Relaxed crystal structures

Sr5Bi3O (I4/mcm), relaxed in r2SCAN:
{"group": "I4/mcm", "cell": {"a": 8.881, "c": 15.387}, "sites": [["Sr", "4c", 0, 0, 0], ["Sr", "16l", 0.1466, 0.6466, 0.1532], ["Bi", "4a", 0, 0, 0.25], ["Bi", "8h", 0.3556, 0.8556, 0], ["O", "4b", 0, 0.5, 0.25]]}

Sr5Bi3O (Pnma), relaxed in r2SCAN:
{"group": "Pnma", "cell": {"a": 13.192, "b": 10.398, "c": 9.129}, "sites": [["Sr", "8d", 0.0672, 0.0553, 0.193], ["Sr", "4c", 0.23, 0.25, 0.8219], ["Sr", "4c", 0.2754, 0.25, 0.3579], ["Sr", "4c", 0.0083, 0.25, 0.523], ["Bi", "8d", 0.3268, 0.0159, 0.08], ["Bi", "4c", 0.4753, 0.25, 0.596], ["O", "4c", 0.1009, 0.25, 0.3048]]}
